Relaxed structures from a DFT study of these cases:
- an O vacancy near the interface of amorphous Al2O3 on amorphous InGaZnO4
- an O vacancy with added 2 F near the interface of amorphous Al2O3 on amorphous InGaZnO4

They can include metastable forms and reference structures, such as a clean host or a free molecule. Learned potentials proposed many of the starting structures, and made any amorphous part.

A periodic cell (Al52F2Ga20In20O157Zn20, charge +1, net moment 1 μB), relaxed in r2SCAN:
271
Lattice="11 0 0 0 11 0 0 0 25.6374" pbc="T T T"
O 7.568 9.459 0.216
O 0.28 9.915 0.231
Ga 8.278 3.741 0.281
In 2.55 3.96 0.49
Zn 6.922 0.227 0.681
Zn 3.523 0.55 0.687
O 5.71 7.184 0.693
Ga 5.684 5.294 1.063
O 8.959 5.322 1.053
In 3.575 7.51 1.089
O 1.383 7.713 1.139
In 9.403 9.091 1.065
O 5.827 3.223 1.166
In 10.935 6.138 1.154
O 3.829 5.385 1.315
O 3.061 2.212 1.64
O 9.062 2.672 1.596
Zn 10.968 2.904 1.612
O 3.337 9.812 1.594
O 0.386 0.979 1.723
Zn 1.46 9.642 1.838
O 0.917 4.48 2.173
O 5.824 0.284 2.363
O 9.638 7.53 2.539
O 8.786 10.602 2.466
Ga 5.796 2.119 2.569
O 6.398 5.551 2.857
Zn 8.439 5.799 2.918
Ga 10.363 0.312 3.079
O 4.293 7.706 3.1
Ga 2.845 2.035 3.437
Zn 8.85 2.889 3.499
O 0.392 9.735 3.491
In 4.268 9.888 3.489
O 1.06 6.727 3.726
O 7.155 2.102 3.824
O 4.599 2.691 3.891
Zn 4.995 4.699 3.965
Ga 1.345 4.886 3.966
Ga 10.73 7.982 3.971
In 7.371 10.922 4.131
O 2.903 0.373 4.166
O 9.352 4.566 4.245
Zn 2.876 7.135 4.296
In 6.033 7.33 4.29
O 1.635 3.026 4.351
O 10.102 1.479 4.479
O 6.014 9.399 4.484
O 3.217 5.201 4.563
O 7.924 6.921 5.013
Zn 1.588 10.2 5.035
O 2.96 8.858 5.14
Ga 5.755 2.439 5.489
O 6.186 4.255 5.532
O 8.76 10.068 5.48
Zn 0.139 2.959 5.641
O 10.662 8.148 5.774
O 0.867 4.917 5.913
O 6.641 0.921 5.958
In 8.281 5.017 5.951
O 5.068 6.848 6.14
In 2.823 4.067 6.375
In 9.764 0.553 6.471
O 4.187 2.352 6.59
In 8.668 8.25 6.59
Zn 0.313 6.56 6.726
O 0.818 10.77 6.73
In 3.9 8.334 6.935
O 9.763 2.633 7.036
Zn 2.784 0.95 7.08
O 1.539 2.517 7.142
O 4.173 10.444 7.318
Zn 5.663 5.413 7.376
O 9.421 6.326 7.379
O 1.76 7.72 7.616
In 6.389 10.849 7.682
O 7.454 4.45 7.798
O 7.061 8.84 7.825
Ga 0.822 9.324 7.897
O 4.015 4.528 8.041
O 8.469 0.439 8.166
In 8.118 2.58 8.518
Ga 4.451 2.734 8.539
O 6.112 1.893 8.653
In 0.283 3.036 8.736
O 10.139 9.089 8.657
Zn 8.562 5.557 9.007
O 4.219 8.372 9.046
O 3.347 1.218 9.155
Ga 3.902 10.276 9.221
O 5.969 6.129 9.283
O 1.98 9.814 9.34
O 10.965 1.181 9.642
O 9.508 3.855 9.62
Zn 2.312 7.694 9.579
In 6.32 8.169 9.671
O 5.713 10.425 9.852
O 1.704 3.842 10.011
In 9.379 10.957 10.018
Zn 1.661 0.532 10.162
O 8.369 7.076 10.243
Ga 10.025 7.935 10.153
O 4.604 3.426 10.378
Ga 4.754 5.288 10.356
O 0.566 7.012 10.399
Zn 6.167 1.312 10.568
O 8.12 1.576 10.61
O 3.246 6.431 10.738
Ga 2.948 2.968 11.147
O 9.813 9.397 11.343
In 1.38 5.392 11.478
In 9.328 2.989 11.641
O 2.215 1.409 11.756
O 3.405 9.354 11.837
Zn 7.564 6.232 11.942
O 5.921 8.46 11.936
O 5.442 5.923 12.048
Ga 4.243 7.502 12.005
O 5.242 1.222 12.243
O 10.855 4.252 12.313
Zn 5.065 10.311 12.338
O 8.046 4.458 12.377
O 2.872 4.232 12.467
O 10.196 1.332 12.773
Ga 1.019 1.303 13.131
Ga 9.829 8.866 13.118
O 8.347 7.683 13.195
Ga 2.291 9.102 13.318
Zn 4.333 4.864 13.459
O 3.229 7.365 13.523
O 0.558 8.135 13.461
Ga 5.946 2.097 13.643
Ga 6.739 8.374 13.736
O 7.763 2.185 13.912
O 1.456 10.71 13.913
O 5.874 3.854 14.036
Al 0.074 4.078 14.037
O 6.348 10.134 14.002
Al 7.776 4.056 14.08
O 1.147 5.431 14.328
O 1.031 2.642 14.365
O 9.526 9.946 14.554
In 9.332 1.077 14.778
O 9.495 3.901 14.848
Al 0.712 7.035 14.862
O 7.473 5.585 15.029
O 3.158 9.284 15.074
F 5.315 1.216 15.235
O 5.731 7.6 15.178
O 4.074 5.733 15.293
Al 3.706 7.565 15.335
Al 6.289 10.82 15.607
O 10.183 7.236 15.687
Al 1.954 10.435 15.658
Al 5.811 5.712 15.751
Al 2.266 5.118 15.871
O 2.993 3.492 15.995
O 2.029 6.981 16.042
Al 1.398 2.535 16.149
Al 8.576 6.508 16.127
Al 9.801 9.01 16.067
O 7.85 0.294 16.228
O 2.219 0.998 16.302
O 8.147 8.315 16.295
O 10.5 1.869 16.415
O 0.47 9.646 16.358
O 0.596 4.243 16.533
Al 9.793 3.56 16.703
O 5.68 4.259 16.807
O 5.544 9.766 16.769
Al 6.499 8.229 16.954
O 8.01 2.811 17.204
O 8.918 5.131 17.226
O 6.763 6.449 17.326
O 4.103 7.694 17.284
Al 4.083 3.737 17.427
Al 7.246 4.339 17.611
O 2.725 10.149 17.681
Al 7.854 1.159 17.778
O 2.663 5.141 17.782
Al 4.218 9.346 17.856
O 4.221 2.075 18.015
Al 2.64 1.05 18.135
O 1.492 2.495 18.124
Al 0.972 9.569 18.073
Al 2.739 6.892 18.157
Al 1.063 4.278 18.437
O 10.15 9.062 18.519
O 6.434 0.532 18.647
O 10.22 3.44 18.572
O 1.356 7.928 18.552
Al 10.853 1.758 18.742
O 6.771 8.525 18.724
O 9.285 0.786 18.757
O 0.826 0.152 18.867
O 0.093 5.713 18.891
F 4.7 4.404 19.132
Al 9.407 4.995 19.24
Al 7.206 6.798 19.173
Al 10.685 7.404 19.183
O 7.449 4.75 19.319
O 8.954 6.823 19.387
Al 5.094 1.528 19.489
O 4.549 9.351 19.632
Al 9.456 10.268 19.651
O 3.428 6.79 19.833
Al 6.372 9.973 19.813
O 3.312 0.857 19.883
O 1.836 4.197 20.209
O 5.943 6.427 20.359
O 0.404 1.858 20.518
O 5.998 2.737 20.506
O 7.982 10.184 20.543
Al 5.954 4.587 20.6
Al 0.967 0.146 20.738
Al 4.811 7.759 20.711
Al 2.948 5.424 20.82
O 5.531 0.327 20.894
O 2.098 9.736 20.86
O 9.703 4.643 20.986
O 0.126 7.43 20.985
Al 3.779 10.489 20.952
O 10.458 10.249 21.071
Al 1.333 2.997 21.416
O 6.161 8.788 21.468
O 4.273 4.598 21.664
Al 6.542 1.617 21.844
Al 10.982 5.65 21.843
Al 1.727 8.223 21.801
O 1.732 6.305 21.905
O 3.599 8.151 22.029
O 8.221 2.247 22.234
O 7.082 4.805 22.24
Al 7.559 9.596 22.16
Al 8.686 4.045 22.317
O 2.691 2.404 22.455
O 0.985 0.388 22.554
O 0.553 4.018 22.615
O 3.847 10.886 22.779
Al 4.104 3.37 22.919
Al 10.585 10.198 22.882
O 6.953 0.073 23.039
O 9.043 9.052 22.994
O 5.565 2.377 23.146
O 9.841 5.967 23.137
Al 2.452 0.832 23.305
O 0.753 8.801 23.268
Al 6.555 5.72 23.666
O 4.999 6.396 23.687
Al 4.151 7.873 23.66
Al 9.262 7.45 23.797
Al 5.321 10.798 23.776
Al 8.675 1.672 23.871
O 9.281 3.519 24.111
O 9.973 0.494 24.181
O 7.558 7.132 24.175
Al 0.061 3.957 24.286
O 5.348 9.092 24.272
O 4.018 3.46 24.687
O 2.811 8.026 24.764
O 2.132 0.561 24.972
Al 5.684 2.635 25.02
Al 1.034 8.383 25.027
O 6.683 4.581 25.076
O 7.488 1.94 25.179
O 0.975 5.152 25.194
Al 6.556 8.186 25.208
O 5.18 0.793 25.252
O 0.517 2.585 25.308
O 10.247 7.677 25.258
Al 0.421 0.751 25.492

A periodic cell (Al52F2Ga20In20O157Zn20), relaxed in HSE06:
271
Lattice="11 0 0 0 11 0 0 0 25.6374" pbc="T T T"
O 7.572 9.449 0.215
O 0.257 9.909 0.231
Ga 8.287 3.765 0.287
In 2.574 3.958 0.477
Zn 6.906 0.212 0.65
O 5.691 7.2 0.633
Zn 3.53 0.555 0.666
Ga 5.683 5.319 1.042
In 9.4 9.072 1.04
O 8.962 5.34 1.064
In 10.942 6.137 1.142
In 3.575 7.523 1.051
O 1.386 7.709 1.108
O 5.856 3.236 1.171
O 3.83 5.402 1.272
O 3.053 2.221 1.634
O 9.072 2.702 1.606
Zn 10.98 2.896 1.603
O 3.334 9.82 1.585
O 0.381 0.966 1.718
Zn 1.457 9.639 1.814
O 0.907 4.48 2.185
O 5.826 0.289 2.338
O 9.654 7.534 2.517
O 8.802 10.564 2.476
Ga 5.824 2.114 2.561
O 6.373 5.578 2.845
Zn 8.432 5.799 2.918
Ga 10.367 0.292 3.073
O 4.287 7.71 3.064
Ga 2.852 2.025 3.43
Zn 8.855 2.866 3.511
O 0.409 9.726 3.485
In 4.27 9.884 3.461
O 1.066 6.72 3.711
O 7.167 2.063 3.822
O 4.609 2.669 3.872
Ga 10.745 7.978 3.944
Zn 5 4.676 3.963
Ga 1.354 4.877 3.961
O 2.909 0.355 4.133
In 7.374 10.907 4.118
O 9.299 4.559 4.256
Zn 2.883 7.122 4.258
In 6.007 7.331 4.277
O 1.655 3.012 4.367
O 6.019 9.387 4.414
O 10.12 1.458 4.475
O 3.218 5.186 4.557
O 7.885 6.912 5.003
Zn 1.608 10.183 5.027
O 2.968 8.832 5.128
Ga 5.716 2.408 5.492
O 6.17 4.215 5.523
O 8.741 10.072 5.492
Zn 0.138 2.961 5.669
O 10.624 8.122 5.739
O 6.576 0.875 5.932
O 0.864 4.913 5.885
In 8.235 5.018 5.942
O 5.061 6.846 6.126
In 2.8 4.037 6.359
In 9.77 0.541 6.465
O 4.151 2.324 6.579
In 8.647 8.233 6.555
Zn 0.282 6.549 6.706
O 0.82 10.741 6.724
In 3.869 8.301 6.928
O 9.75 2.595 7.036
Zn 2.756 0.944 7.107
O 1.508 2.535 7.181
O 4.16 10.398 7.297
Zn 5.633 5.4 7.385
O 9.393 6.316 7.354
O 1.731 7.703 7.615
In 6.375 10.821 7.66
O 7.442 4.438 7.781
O 7.069 8.822 7.815
Ga 0.826 9.318 7.92
O 3.991 4.495 7.996
O 8.446 0.428 8.136
In 8.105 2.564 8.498
Ga 4.426 2.723 8.547
O 6.098 1.894 8.643
O 10.145 9.072 8.667
In 0.269 3.022 8.804
Zn 8.58 5.516 8.996
O 4.2 8.332 9.023
O 3.344 1.177 9.117
Ga 3.891 10.229 9.188
O 5.922 6.107 9.287
O 1.982 9.783 9.351
O 10.976 1.121 9.599
O 9.462 3.795 9.625
Zn 2.265 7.603 9.578
In 6.297 8.134 9.638
O 5.704 10.385 9.789
O 1.678 3.907 10.019
In 9.381 10.918 9.954
Zn 1.68 0.517 10.166
O 8.347 7.047 10.221
Ga 9.998 7.913 10.163
O 4.536 3.434 10.367
Ga 4.716 5.29 10.391
O 0.504 6.942 10.418
Zn 6.163 1.239 10.53
O 8.116 1.498 10.593
O 3.228 6.43 10.77
Ga 2.882 3.027 11.175
O 9.743 9.39 11.311
In 1.233 5.347 11.618
O 2.201 1.431 11.735
In 9.252 2.846 11.707
Zn 7.568 6.232 11.947
O 5.905 8.456 11.922
O 3.4 9.369 11.86
Ga 4.223 7.511 11.995
O 5.449 5.925 12.053
O 5.268 1.196 12.216
O 10.966 3.746 12.268
O 8.129 4.479 12.39
Zn 5.044 10.302 12.371
O 2.876 4.265 12.504
O 10.184 1.166 12.852
Ga 1.01 1.315 13.122
Ga 9.796 8.953 13.105
O 8.335 7.727 13.186
O 0.551 8.306 13.425
Ga 2.307 9.145 13.354
Zn 4.357 4.881 13.481
O 3.258 7.38 13.528
Ga 5.965 2.077 13.606
O 0.683 5.614 13.701
Ga 6.712 8.367 13.726
O 7.782 2.161 13.83
O 5.899 3.829 13.997
Al 0.079 4.011 14.047
O 6.321 10.122 14.02
O 1.566 10.777 13.958
Al 7.778 4.047 14.066
O 1.126 2.622 14.371
O 9.504 9.961 14.591
Al 0.645 7.022 14.656
In 9.334 1.091 14.82
O 9.47 3.8 14.832
O 7.492 5.586 15.017
O 3.145 9.255 15.127
F 5.315 1.214 15.207
O 5.761 7.601 15.204
Al 3.651 7.527 15.339
O 4.118 5.725 15.35
O 10.191 7.249 15.601
Al 6.269 10.814 15.618
Al 1.98 10.453 15.703
Al 5.852 5.739 15.793
O 1.96 6.843 15.778
Al 9.854 8.99 16.043
Al 1.461 2.565 16.142
O 3.08 3.51 16.093
Al 2.349 5.121 16.072
Al 8.619 6.518 16.083
O 7.816 0.338 16.225
O 0.647 4.305 16.177
O 8.205 8.305 16.344
O 2.243 1.018 16.357
O 0.483 9.665 16.387
O 10.559 1.896 16.46
Al 9.844 3.589 16.669
O 5.77 4.213 16.774
O 5.546 9.737 16.778
Al 6.553 8.236 16.955
O 8.075 2.809 17.228
O 8.949 5.145 17.178
O 6.745 6.447 17.328
O 3.984 7.658 17.309
Al 4.235 3.624 17.447
Al 7.315 4.337 17.603
O 2.741 10.154 17.697
Al 7.86 1.165 17.794
O 2.573 5.21 17.873
Al 4.211 9.309 17.855
O 4.263 1.99 18.054
O 1.542 2.595 18.115
Al 0.988 9.578 18.105
Al 2.635 1.042 18.18
Al 2.763 6.894 18.377
O 10.307 3.512 18.514
Al 1.115 4.315 18.645
O 1.382 7.938 18.567
O 10.205 9.098 18.587
O 6.458 0.516 18.666
O 9.312 0.813 18.741
Al 10.879 1.792 18.661
O 6.765 8.514 18.723
O 0.874 0.214 18.829
O 0.11 5.755 18.868
F 4.734 4.362 19.064
Al 9.446 5.05 19.226
Al 7.217 6.79 19.161
O 7.483 4.75 19.305
O 8.952 6.837 19.329
Al 10.696 7.438 19.284
Al 5.103 1.465 19.55
O 4.557 9.32 19.631
Al 9.475 10.311 19.661
Al 6.379 9.958 19.821
O 3.311 0.814 19.936
O 3.447 6.763 19.994
O 1.849 4.268 20.347
O 5.96 6.409 20.345
O 0.444 1.915 20.46
O 6.024 2.721 20.508
O 7.994 10.193 20.523
Al 6 4.576 20.612
Al 0.983 0.199 20.721
Al 4.866 7.758 20.755
O 2.022 9.72 20.835
O 5.556 0.298 20.922
O 9.77 4.699 20.95
O 0.099 7.449 21.007
Al 3.731 10.381 20.992
Al 2.947 5.469 21.076
O 10.438 10.388 21.086
Al 1.299 3.007 21.476
O 6.224 8.773 21.459
O 4.348 4.564 21.684
Al 6.613 1.636 21.846
Al 0.059 5.763 21.829
Al 1.641 8.16 21.769
O 3.634 8.333 21.993
Al 7.596 9.621 22.145
O 7.126 4.835 22.24
O 1.838 6.303 22.171
O 8.266 2.333 22.259
Al 8.796 4.191 22.35
O 0.998 0.455 22.534
O 2.683 2.447 22.5
O 0.474 4.002 22.639
O 3.845 10.928 22.784
Al 4.143 3.338 22.923
Al 10.603 10.24 22.867
O 7.003 0.102 23.025
O 9.062 9.076 22.991
O 9.783 5.935 23.092
O 5.588 2.336 23.151
Al 2.455 0.855 23.31
O 0.753 8.852 23.27
Al 6.55 5.755 23.639
O 5.023 6.503 23.579
Al 4.144 7.968 23.624
Al 5.347 10.871 23.731
Al 9.272 7.456 23.753
Al 8.707 1.733 23.876
O 9.992 0.532 24.181
O 9.298 3.552 24.188
O 7.569 7.153 24.155
O 5.367 9.161 24.244
Al 0.078 3.944 24.315
O 4.056 3.466 24.687
O 2.827 8.079 24.757
O 2.125 0.543 24.968
Al 5.715 2.648 25.026
Al 1.034 8.398 25.002
O 6.667 4.618 25.067
O 5.194 0.813 25.246
O 7.502 1.961 25.179
O 0.988 5.131 25.221
O 10.258 7.662 25.221
Al 6.551 8.208 25.16
O 0.552 2.576 25.321
Al 0.419 0.746 25.489
